Relaxed structures from a DFT study of these cases:
- an O vacancy with 2 N in place of 2 O beside it near the interface of amorphous Al2O3 on amorphous InGaZnO4
- an O vacancy near the interface of amorphous Al2O3 on amorphous InGaZnO4

They can include metastable forms and reference structures, such as a clean host or a free molecule. Learned potentials proposed many of the starting structures, and made any amorphous part.

A periodic cell (Al52Ga20In20N2O155Zn20, charge +1, net moment 1 μB), relaxed in HSE06:
269
Lattice="11 0 0 0 11 0 0 0 25.6374" pbc="T T T"
O 7.592 9.465 0.223
O 0.273 9.908 0.235
Ga 8.319 3.758 0.309
In 2.602 3.95 0.496
O 5.7 7.19 0.635
Zn 6.955 0.232 0.69
Zn 3.56 0.545 0.675
In 9.421 9.081 1.048
Ga 5.701 5.309 1.071
O 9 5.331 1.074
In 3.586 7.517 1.08
O 1.403 7.716 1.129
O 5.861 3.226 1.179
In 10.973 6.134 1.154
O 3.849 5.393 1.304
O 3.075 2.207 1.639
O 9.099 2.683 1.611
Zn 0.007 2.885 1.619
O 3.35 9.816 1.596
O 0.403 0.956 1.727
Zn 1.472 9.658 1.823
O 0.939 4.469 2.181
O 5.829 0.293 2.348
O 9.662 7.542 2.508
O 8.792 10.59 2.461
Ga 5.815 2.117 2.576
O 6.388 5.576 2.855
Zn 8.444 5.826 2.915
Ga 10.359 0.304 3.074
O 4.305 7.705 3.081
Ga 2.85 2.023 3.434
Zn 8.852 2.878 3.509
O 0.401 9.736 3.474
In 4.269 9.887 3.477
O 1.065 6.708 3.695
O 7.167 2.076 3.829
O 4.601 2.678 3.883
Ga 10.757 7.981 3.93
Zn 4.987 4.695 3.954
Ga 1.36 4.87 3.963
In 7.366 10.925 4.125
O 2.913 0.361 4.151
O 9.31 4.569 4.244
Zn 2.879 7.118 4.251
In 6.015 7.347 4.301
O 1.652 3.01 4.365
O 6.013 9.406 4.444
O 10.125 1.476 4.475
O 3.213 5.188 4.577
O 7.907 6.942 4.974
Zn 1.593 10.19 5.014
O 2.949 8.835 5.107
Ga 5.69 2.432 5.503
O 6.142 4.237 5.525
O 8.761 10.1 5.467
Zn 0.136 2.97 5.654
O 10.654 8.141 5.72
O 6.558 0.908 5.945
O 0.859 4.913 5.885
In 8.229 5.05 5.907
O 5.047 6.837 6.13
In 2.795 4.059 6.385
In 9.775 0.56 6.457
In 8.686 8.27 6.548
O 4.136 2.356 6.609
Zn 0.277 6.552 6.688
O 0.825 10.761 6.716
In 3.841 8.303 6.905
O 9.745 2.617 7.036
Zn 2.741 0.932 7.094
O 1.506 2.56 7.192
O 9.386 6.326 7.314
O 4.127 10.39 7.312
Zn 5.611 5.371 7.367
O 1.721 7.686 7.595
In 6.312 10.823 7.643
O 7.429 4.463 7.737
O 7.035 8.826 7.719
Ga 0.806 9.298 7.872
O 8.393 0.463 8.1
O 3.956 4.505 8.084
In 8.058 2.596 8.439
O 10.087 9.033 8.516
Ga 4.362 2.692 8.593
O 6.064 1.942 8.689
In 0.222 3.074 8.759
Zn 8.526 5.589 8.945
O 4.168 8.291 8.98
O 3.305 1.14 9.1
Ga 3.869 10.181 9.236
O 5.901 6.029 9.304
O 1.934 9.755 9.344
O 10.949 1.173 9.53
In 6.276 8.095 9.499
O 9.412 3.891 9.573
Zn 2.225 7.6 9.57
O 5.707 10.39 9.741
In 9.351 10.983 9.872
Zn 1.638 0.536 10.064
O 1.534 3.975 10.076
Ga 9.963 7.939 10.086
O 8.326 7.082 10.192
Ga 4.549 5.252 10.265
O 4.377 3.394 10.425
O 0.449 6.956 10.394
Zn 6.16 1.245 10.536
O 8.146 1.6 10.577
O 3.135 6.42 10.791
O 9.928 9.484 11.129
Ga 2.72 3.09 11.225
In 9.057 3.176 11.568
O 6.057 8.17 11.612
O 2.126 1.428 11.681
In 1.087 5.402 11.656
O 3.599 9.343 11.711
Zn 7.161 6.342 11.811
O 5.249 5.734 12.034
Ga 4.313 7.431 11.961
Zn 5.476 9.995 12.236
O 5.484 0.948 12.262
O 10.843 3.645 12.357
O 8.032 4.735 12.441
O 2.649 4.238 12.648
Ga 10.256 9.562 12.951
O 10.417 0.414 13.149
Ga 1.13 1.19 13.153
Ga 2.518 9.184 13.207
Zn 4.329 4.686 13.471
O 0.727 8.514 13.488
O 3.444 7.593 13.576
Ga 6.069 1.811 13.738
O 7.921 2.17 13.691
O 0.37 5.78 13.663
O 8.799 8.849 13.669
O 5.887 3.634 14.027
O 1.983 10.79 13.967
Al 0.06 4.076 14.115
Al 7.71 4.073 14.063
O 6.142 10.105 14.19
O 0.829 2.436 14.403
Al 0.551 7.168 14.718
In 9.539 1.373 14.868
O 9.44 3.746 14.883
Ga 7.765 9.655 14.866
O 7.456 5.593 15.043
O 5.147 1.301 15.335
O 4.109 5.64 15.304
O 3.53 9.474 15.299
Al 3.773 7.512 15.383
Al 5.003 10.512 15.445
O 5.601 7.535 15.542
O 2.01 6.883 15.663
Al 2.069 10.454 15.74
O 3.07 3.421 15.834
O 10.172 7.408 15.838
Al 5.819 5.727 15.88
O 0.704 4.333 15.981
Al 1.45 2.57 16.141
Al 2.463 5.116 16.057
Al 8.582 6.532 16.119
N 8.72 10.8 16.082
O 8.036 8.306 16.34
O 2.296 1.038 16.361
Al 4.606 2.735 16.374
O 0.556 9.706 16.354
O 10.69 1.978 16.632
Al 9.79 9.153 16.57
Al 9.881 3.621 16.714
O 5.784 4.063 16.75
Al 6.383 8.15 17.029
O 5.514 9.793 16.969
O 8.142 2.684 17.096
O 8.956 5.114 17.184
O 6.769 6.313 17.412
O 3.895 7.662 17.426
Al 8.101 0.948 17.552
Al 7.335 4.211 17.6
O 2.766 10.191 17.731
O 2.48 5.253 17.837
O 4.34 1.941 17.92
Al 4.174 9.275 18.003
O 1.615 2.64 18.119
Al 1.06 9.632 18.093
Al 2.689 1.113 18.198
Al 2.684 6.874 18.43
O 10.128 9.138 18.446
O 10.36 3.556 18.538
N 6.6 0.421 18.559
Al 10.93 1.825 18.645
O 1.34 7.997 18.612
Al 1.196 4.326 18.718
O 0.903 0.226 18.847
O 9.377 0.851 18.785
O 6.685 8.385 18.78
O 0.155 5.765 18.944
Al 9.48 5.045 19.246
Al 7.218 6.691 19.173
O 7.525 4.677 19.322
O 8.963 6.836 19.314
Al 10.7 7.435 19.307
Al 5.198 1.486 19.439
O 4.558 9.315 19.734
Al 9.486 10.35 19.67
Al 6.415 9.887 19.817
O 3.414 0.886 19.891
O 3.452 6.721 20.01
O 1.909 4.254 20.397
O 5.958 6.319 20.372
O 0.488 1.925 20.457
O 6.017 2.781 20.463
O 8.03 10.109 20.527
Al 0.994 0.206 20.736
Al 6.167 4.575 20.824
Al 4.877 7.722 20.802
O 5.65 0.341 20.871
O 2.098 9.778 20.868
O 9.784 4.727 20.97
O 0.118 7.496 21.023
Al 3.793 10.482 20.975
Al 2.97 5.471 21.143
O 10.482 10.342 21.069
Al 1.317 2.998 21.511
O 6.239 8.735 21.492
O 4.393 4.544 21.679
Al 6.63 1.645 21.827
Al 0.067 5.792 21.841
Al 1.688 8.183 21.801
O 3.623 8.237 22.038
O 1.822 6.292 22.196
Al 7.612 9.595 22.166
O 8.288 2.334 22.259
O 7.207 4.836 22.323
Al 8.894 4.19 22.414
O 1.003 0.473 22.54
O 2.701 2.441 22.526
O 0.446 3.979 22.65
O 3.899 10.948 22.762
Al 4.166 3.329 22.938
Al 10.622 10.233 22.879
O 7.02 0.09 23.02
O 9.09 9.07 23.003
O 5.63 2.361 23.139
O 9.798 5.938 23.111
Al 2.477 0.836 23.317
O 0.792 8.869 23.287
O 5.055 6.457 23.581
Al 6.597 5.759 23.718
Al 4.167 7.919 23.659
Al 9.296 7.458 23.781
Al 5.38 10.847 23.75
Al 8.717 1.718 23.88
O 10.007 0.524 24.181
O 9.329 3.538 24.211
O 7.596 7.168 24.194
Al 0.115 3.924 24.342
O 5.379 9.139 24.255
O 4.087 3.462 24.696
O 2.847 8.05 24.781
O 2.153 0.511 24.969
Al 5.738 2.636 25.038
Al 1.059 8.396 25.021
O 6.709 4.616 25.11
O 5.217 0.808 25.243
O 7.521 1.954 25.188
O 1.021 5.122 25.227
O 10.291 7.66 25.232
Al 6.57 8.222 25.197
O 0.592 2.558 25.333
Al 0.446 0.736 25.497

A periodic cell (Al52Ga20In20N2O155Zn20), relaxed in HSE06:
269
Lattice="11 0 0 0 11 0 0 0 25.6374" pbc="T T T"
O 7.568 9.464 0.213
O 0.235 9.906 0.232
Ga 8.293 3.741 0.286
In 2.567 3.948 0.494
Zn 6.888 0.219 0.644
Zn 3.509 0.541 0.638
O 5.689 7.209 0.66
In 9.392 9.068 1.042
Ga 5.674 5.318 1.052
O 8.978 5.314 1.064
In 10.944 6.127 1.123
In 3.558 7.521 1.061
O 1.371 7.712 1.109
O 5.82 3.215 1.166
O 3.822 5.4 1.275
O 3.036 2.194 1.629
O 9.058 2.673 1.608
Zn 10.969 2.879 1.612
O 3.321 9.822 1.585
O 0.365 0.948 1.722
Zn 1.444 9.648 1.815
O 0.908 4.466 2.172
O 5.815 0.275 2.331
O 9.659 7.525 2.497
O 8.797 10.549 2.493
Ga 5.802 2.097 2.554
O 6.364 5.559 2.838
Zn 8.432 5.797 2.912
Ga 10.362 0.277 3.091
O 4.267 7.709 3.067
Ga 2.842 1.998 3.428
Zn 8.843 2.844 3.513
O 0.412 9.717 3.493
In 4.252 9.879 3.467
O 1.072 6.704 3.699
O 7.145 2.052 3.823
O 4.595 2.65 3.868
Ga 10.753 7.962 3.924
Zn 4.99 4.658 3.953
Ga 1.344 4.864 3.958
In 7.37 10.898 4.127
O 2.888 0.337 4.159
O 9.31 4.538 4.238
O 1.644 3.001 4.347
Zn 2.88 7.105 4.279
In 5.991 7.321 4.257
O 6.008 9.382 4.413
O 10.11 1.442 4.493
O 3.211 5.168 4.55
O 7.889 6.898 4.926
O 2.963 8.817 5.144
Zn 1.585 10.149 5.068
Ga 5.74 2.398 5.479
O 6.171 4.211 5.503
O 8.749 10.072 5.488
Zn 0.144 2.926 5.646
O 10.624 8.106 5.714
O 0.86 4.901 5.892
In 8.244 5.022 5.911
O 6.62 0.883 5.963
O 5.062 6.83 6.108
In 2.805 4.015 6.344
In 9.781 0.506 6.508
In 8.634 8.215 6.483
O 4.182 2.318 6.564
Zn 0.285 6.554 6.716
O 0.802 10.699 6.767
In 3.885 8.3 6.931
O 9.783 2.574 7.046
Zn 2.82 0.914 7.103
O 1.534 2.499 7.154
O 9.365 6.339 7.314
O 4.181 10.385 7.335
Zn 5.626 5.363 7.355
O 7.463 4.434 7.737
O 1.713 7.699 7.655
In 6.392 10.819 7.689
O 7.076 8.802 7.751
O 3.98 4.478 7.99
Ga 0.832 9.314 8.017
O 8.464 0.427 8.192
In 8.125 2.577 8.458
Ga 4.442 2.72 8.538
O 6.127 1.933 8.664
In 0.283 3.038 8.745
O 10.186 9.128 8.834
Zn 8.509 5.613 8.975
O 4.243 8.284 8.994
O 3.378 1.195 9.091
O 5.975 6.018 9.264
Ga 3.94 10.173 9.261
O 2.033 9.792 9.398
O 9.488 3.911 9.536
O 0.003 1.167 9.594
Zn 2.321 7.578 9.603
In 6.384 8.054 9.564
O 5.757 10.415 9.771
O 1.635 3.95 10.017
In 9.425 10.961 10.037
Zn 1.727 0.585 10.077
O 8.387 7.05 10.289
Ga 9.996 7.953 10.336
O 4.542 3.428 10.385
Ga 4.771 5.276 10.409
Zn 6.202 1.31 10.542
O 0.542 7.008 10.49
O 8.191 1.63 10.61
O 3.274 6.405 10.805
Ga 2.873 3.095 11.139
In 9.143 3.228 11.521
O 9.648 9.427 11.469
In 1.209 5.372 11.618
O 6.09 8.235 11.638
O 2.323 1.446 11.673
O 3.622 9.364 11.701
Ga 4.378 7.457 12.003
O 5.383 5.798 12.146
Zn 5.486 10.039 12.153
O 5.515 0.95 12.253
O 10.926 3.666 12.307
Zn 7.366 6.473 12.293
O 7.968 4.569 12.484
O 2.763 4.218 12.57
O 10.5 0.632 12.83
Ga 1.211 1.31 13.07
Ga 2.546 9.234 13.19
Ga 10.352 9.778 13.184
O 0.752 8.537 13.42
Zn 4.378 4.662 13.485
O 0.513 5.747 13.6
O 3.423 7.605 13.563
Ga 6.042 1.702 13.801
O 8.248 7.364 13.817
O 1.901 10.818 13.936
O 7.873 2.046 13.975
O 5.821 3.505 14.019
Al 7.645 3.923 14.11
Al 0.051 4.092 14.082
O 6.259 10.016 14.135
O 0.825 2.468 14.377
Ga 7.738 8.99 14.473
Al 0.667 7.158 14.591
In 9.585 1.197 14.783
O 9.422 3.874 14.817
N 9.33 10.039 14.803
O 7.282 5.347 15.167
O 3.561 9.505 15.211
O 4.058 5.643 15.273
O 5.085 1.208 15.355
Al 3.77 7.526 15.373
Al 5.113 10.423 15.405
O 5.619 7.507 15.511
Al 8.627 6.525 15.565
O 10.268 7.325 15.643
O 2.023 6.9 15.654
Al 2.114 10.475 15.705
O 3.027 3.417 15.804
Al 5.699 5.708 15.94
O 0.669 4.344 15.968
Al 2.432 5.116 16.036
Al 1.394 2.592 16.109
O 8.091 8.236 16.303
Al 9.928 8.97 16.304
O 0.653 9.635 16.307
O 2.195 1.052 16.353
Al 4.554 2.713 16.378
O 10.533 1.979 16.53
Al 9.791 3.71 16.648
O 5.666 4.059 16.799
O 5.544 9.695 16.913
Al 6.445 8.114 17.02
O 8.935 5.285 17.064
O 8.069 2.886 17.174
O 3.85 7.689 17.38
Al 7.277 4.492 17.501
O 6.552 6.298 17.514
O 2.793 10.218 17.704
O 2.442 5.271 17.815
O 4.2 2.011 17.942
Al 4.206 9.29 17.974
Al 1.064 9.639 18.044
O 1.514 2.659 18.064
Al 2.623 1.122 18.177
Al 7.817 1.493 18.169
O 10.109 9.164 18.313
Al 2.661 6.897 18.399
O 10.297 3.596 18.475
N 6.451 0.546 18.609
Al 10.892 1.865 18.611
O 1.319 8.017 18.61
Al 1.142 4.358 18.677
O 0.865 0.241 18.784
O 9.342 0.903 18.767
O 6.704 8.446 18.776
O 0.116 5.795 18.928
Al 9.432 5.099 19.211
Al 7.195 6.752 19.199
O 7.52 4.739 19.298
Al 10.666 7.47 19.277
Al 5.106 1.527 19.434
O 8.938 6.888 19.364
Al 9.449 10.331 19.579
O 4.549 9.345 19.719
Al 6.396 10.038 19.729
O 3.305 0.913 19.908
O 3.436 6.742 19.976
O 0.449 1.939 20.411
O 1.876 4.264 20.358
O 5.942 6.366 20.403
O 5.956 2.835 20.469
O 8.007 10.128 20.496
Al 0.982 0.216 20.677
Al 6.142 4.62 20.809
Al 4.863 7.775 20.787
O 2.078 9.78 20.848
O 5.537 0.372 20.939
O 9.758 4.729 20.936
O 0.091 7.52 20.999
O 10.462 10.338 20.984
Al 3.767 10.513 20.966
Al 2.938 5.491 21.103
Al 1.283 3.007 21.473
O 6.191 8.76 21.547
O 4.351 4.583 21.686
Al 6.565 1.678 21.801
Al 0.028 5.808 21.797
Al 1.663 8.19 21.771
O 3.588 8.219 22.028
Al 7.582 9.618 22.128
O 8.241 2.345 22.22
O 1.78 6.292 22.162
O 7.181 4.85 22.316
Al 8.869 4.197 22.387
O 0.955 0.486 22.488
O 2.66 2.453 22.509
O 0.4 3.967 22.625
Al 10.59 10.235 22.811
O 3.83 10.931 22.778
Al 4.12 3.351 22.926
O 7.016 0.119 23.021
O 9.064 9.08 22.959
O 5.587 2.382 23.135
O 9.769 5.949 23.078
Al 2.418 0.843 23.292
O 0.762 8.884 23.262
O 5.034 6.474 23.647
Al 4.141 7.936 23.648
Al 6.576 5.767 23.714
Al 9.27 7.472 23.747
Al 5.346 10.852 23.71
Al 8.644 1.683 23.833
O 9.966 0.518 24.143
O 9.285 3.534 24.184
O 7.579 7.172 24.193
Al 0.073 3.907 24.317
O 5.344 9.156 24.264
O 4.04 3.463 24.689
O 2.814 8.066 24.768
O 2.091 0.517 24.945
Al 5.694 2.637 25.024
Al 1.025 8.408 24.998
O 6.68 4.62 25.108
O 5.176 0.808 25.218
O 7.482 1.955 25.17
O 0.986 5.103 25.206
O 10.263 7.662 25.206
Al 6.538 8.222 25.182
O 0.531 2.549 25.328
Al 0.387 0.73 25.481

A periodic cell (Al52Ga20In20N2O155Zn20), relaxed in HSE06:
269
Lattice="11 0 0 0 11 0 0 0 25.6374" pbc="T T T"
O 7.594 9.459 0.23
O 0.271 9.902 0.237
Ga 8.331 3.736 0.288
In 2.608 3.948 0.483
Zn 6.93 0.217 0.671
Zn 3.553 0.539 0.657
O 5.732 7.197 0.699
In 9.421 9.072 1.043
Ga 5.708 5.306 1.068
O 9.013 5.309 1.07
In 10.977 6.126 1.135
In 3.6 7.515 1.067
O 1.406 7.707 1.129
O 5.846 3.216 1.18
O 3.855 5.39 1.299
O 3.066 2.201 1.631
O 9.099 2.67 1.61
Zn 0.009 2.878 1.605
O 3.351 9.817 1.597
O 0.404 0.949 1.723
Zn 1.475 9.648 1.816
O 0.937 4.463 2.178
O 5.835 0.281 2.352
O 9.66 7.53 2.507
O 8.803 10.57 2.479
Ga 5.822 2.105 2.572
O 6.397 5.558 2.864
Zn 8.452 5.807 2.902
Ga 10.367 0.297 3.073
O 4.304 7.702 3.081
Ga 2.851 2.014 3.425
Zn 8.855 2.869 3.503
O 0.408 9.726 3.473
In 4.276 9.882 3.472
O 1.069 6.703 3.7
O 7.17 2.067 3.829
O 4.604 2.666 3.878
Ga 10.758 7.973 3.923
Zn 4.991 4.68 3.951
Ga 1.364 4.864 3.954
In 7.374 10.912 4.123
O 2.918 0.355 4.151
O 9.31 4.557 4.247
Zn 2.882 7.113 4.247
In 6.02 7.336 4.289
O 1.661 3.003 4.366
O 6.017 9.396 4.444
O 10.132 1.468 4.478
O 3.216 5.18 4.568
O 7.907 6.937 4.983
Zn 1.598 10.181 5.01
O 2.954 8.828 5.108
Ga 5.691 2.418 5.498
O 6.143 4.222 5.527
O 8.762 10.096 5.481
Zn 0.132 2.968 5.647
O 10.656 8.133 5.715
O 6.563 0.897 5.943
O 0.859 4.905 5.876
In 8.228 5.044 5.908
O 5.051 6.829 6.123
In 2.794 4.041 6.367
In 9.782 0.555 6.465
O 4.135 2.336 6.599
In 8.692 8.261 6.553
Zn 0.283 6.546 6.683
O 0.833 10.753 6.714
In 3.851 8.296 6.902
O 9.741 2.615 7.034
Zn 2.738 0.924 7.09
O 1.5 2.552 7.186
O 9.395 6.316 7.315
O 4.133 10.384 7.305
Zn 5.607 5.364 7.366
O 1.727 7.681 7.591
In 6.322 10.815 7.641
O 7.432 4.465 7.741
O 7.038 8.816 7.721
Ga 0.812 9.292 7.872
O 8.396 0.458 8.107
O 3.952 4.492 8.057
In 8.06 2.596 8.443
O 10.092 9.024 8.507
Ga 4.362 2.691 8.583
O 6.064 1.943 8.683
In 0.224 3.071 8.759
Zn 8.535 5.585 8.951
O 4.173 8.293 8.979
O 3.306 1.137 9.094
Ga 3.876 10.182 9.226
O 5.894 6.024 9.298
O 1.942 9.75 9.343
O 10.957 1.159 9.504
In 6.28 8.088 9.503
O 9.414 3.884 9.578
Zn 2.231 7.594 9.567
O 5.713 10.391 9.732
In 9.354 10.987 9.884
Zn 1.641 0.527 10.069
O 1.535 3.977 10.067
Ga 9.97 7.941 10.086
O 8.331 7.085 10.19
Ga 4.564 5.254 10.293
O 4.377 3.397 10.413
O 0.452 6.949 10.381
Zn 6.158 1.246 10.531
O 8.147 1.602 10.575
O 3.144 6.424 10.789
O 9.957 9.488 11.123
Ga 2.72 3.091 11.217
In 9.053 3.171 11.586
O 6.063 8.169 11.612
O 2.115 1.434 11.674
In 1.088 5.405 11.658
O 3.613 9.349 11.746
Zn 7.168 6.364 11.842
O 5.255 5.74 12.044
Ga 4.31 7.44 11.97
O 5.482 0.959 12.253
Zn 5.483 10.001 12.255
O 10.845 3.655 12.351
O 8.038 4.747 12.438
O 2.658 4.247 12.63
Ga 10.261 9.573 12.959
O 10.399 0.432 13.134
Ga 1.115 1.202 13.151
Ga 2.542 9.197 13.261
Zn 4.321 4.695 13.488
O 0.732 8.525 13.494
O 3.427 7.559 13.574
O 8.776 8.862 13.623
Ga 6.066 1.819 13.736
O 7.922 2.179 13.675
O 0.371 5.789 13.655
O 5.892 3.645 14.011
O 1.955 10.81 13.974
Al 0.062 4.085 14.119
Al 7.716 4.079 14.062
O 6.152 10.125 14.179
O 0.843 2.457 14.392
Al 0.556 7.176 14.716
In 9.524 1.371 14.89
O 9.44 3.751 14.873
Ga 7.775 9.661 14.864
O 7.468 5.599 15.033
O 3.516 9.477 15.227
O 5.123 1.312 15.315
O 4.107 5.633 15.311
Al 3.778 7.503 15.385
Al 5.003 10.521 15.434
O 5.606 7.509 15.505
O 2.011 6.886 15.661
O 3.065 3.432 15.812
O 10.176 7.42 15.827
Al 2.076 10.466 15.751
Al 5.826 5.721 15.87
O 0.702 4.347 15.972
Al 1.453 2.578 16.136
Al 2.456 5.12 16.059
Al 8.591 6.538 16.112
N 8.73 10.793 16.079
O 8.036 8.301 16.321
O 2.308 1.05 16.365
Al 4.599 2.746 16.37
O 0.565 9.71 16.356
O 10.704 1.988 16.616
Al 9.794 9.172 16.576
Al 9.873 3.618 16.717
O 5.802 4.062 16.726
O 5.48 9.718 16.899
Al 6.378 8.141 16.999
O 8.172 2.701 17.078
O 8.962 5.126 17.18
O 6.764 6.319 17.406
O 3.894 7.659 17.417
Al 8.031 0.966 17.603
Al 7.342 4.207 17.598
O 2.79 10.178 17.701
O 2.471 5.258 17.836
O 4.299 2.04 17.932
Al 4.201 9.271 18.019
O 1.604 2.651 18.112
Al 1.081 9.635 18.091
Al 2.706 1.141 18.204
Al 2.692 6.877 18.433
O 10.135 9.136 18.444
N 6.577 0.52 18.523
O 10.358 3.558 18.539
Al 10.935 1.82 18.636
O 1.345 7.998 18.614
Al 1.193 4.329 18.723
O 0.939 0.23 18.84
O 9.408 0.834 18.76
O 6.686 8.419 18.753
O 0.151 5.767 18.958
Al 9.472 5.049 19.244
Al 7.215 6.728 19.16
O 7.529 4.676 19.316
O 8.961 6.843 19.308
Al 10.7 7.444 19.306
Al 5.27 1.505 19.37
Al 6.462 10.067 19.635
Al 9.461 10.345 19.664
O 4.603 9.318 19.754
O 3.439 0.893 19.871
O 3.457 6.73 20.009
O 1.921 4.256 20.396
O 5.96 6.331 20.352
O 0.499 1.921 20.451
O 5.981 2.814 20.486
O 8.01 9.998 20.512
Al 1.002 0.2 20.728
Al 6.166 4.595 20.819
Al 4.907 7.752 20.824
O 5.649 0.328 20.901
O 2.128 9.788 20.875
O 9.772 4.732 20.972
O 0.116 7.508 21.023
Al 3.84 10.522 20.959
Al 2.969 5.488 21.145
O 10.475 10.348 21.054
Al 1.328 2.995 21.502
O 4.392 4.584 21.713
O 6.204 8.625 21.712
Al 6.61 1.657 21.795
Al 0.057 5.795 21.834
Al 1.7 8.183 21.798
O 3.604 8.185 22.053
O 8.273 2.333 22.241
O 1.802 6.283 22.196
Al 7.582 9.557 22.159
O 7.202 4.848 22.328
Al 8.883 4.176 22.41
O 0.995 0.466 22.538
O 2.708 2.431 22.52
O 0.441 3.963 22.64
O 3.902 10.935 22.771
Al 4.169 3.327 22.928
Al 10.612 10.22 22.863
O 7.057 0.093 23.039
O 9.088 9.062 22.998
O 5.632 2.356 23.142
O 9.804 5.933 23.118
Al 2.475 0.82 23.305
O 0.792 8.867 23.284
Al 6.601 5.761 23.732
O 5.056 6.459 23.709
Al 4.183 7.933 23.665
Al 5.394 10.841 23.741
Al 8.666 1.658 23.848
Al 9.296 7.456 23.778
O 9.993 0.507 24.174
O 9.317 3.52 24.199
O 7.61 7.153 24.232
Al 0.103 3.908 24.327
O 5.356 9.157 24.327
O 4.085 3.455 24.691
O 2.848 8.057 24.785
O 2.143 0.506 24.962
Al 5.734 2.632 25.035
Al 1.063 8.395 25.015
O 6.716 4.603 25.119
O 5.216 0.807 25.24
O 7.516 1.945 25.19
O 1.018 5.101 25.219
O 10.298 7.655 25.232
Al 6.565 8.209 25.209
O 0.579 2.546 25.327
Al 0.433 0.727 25.482
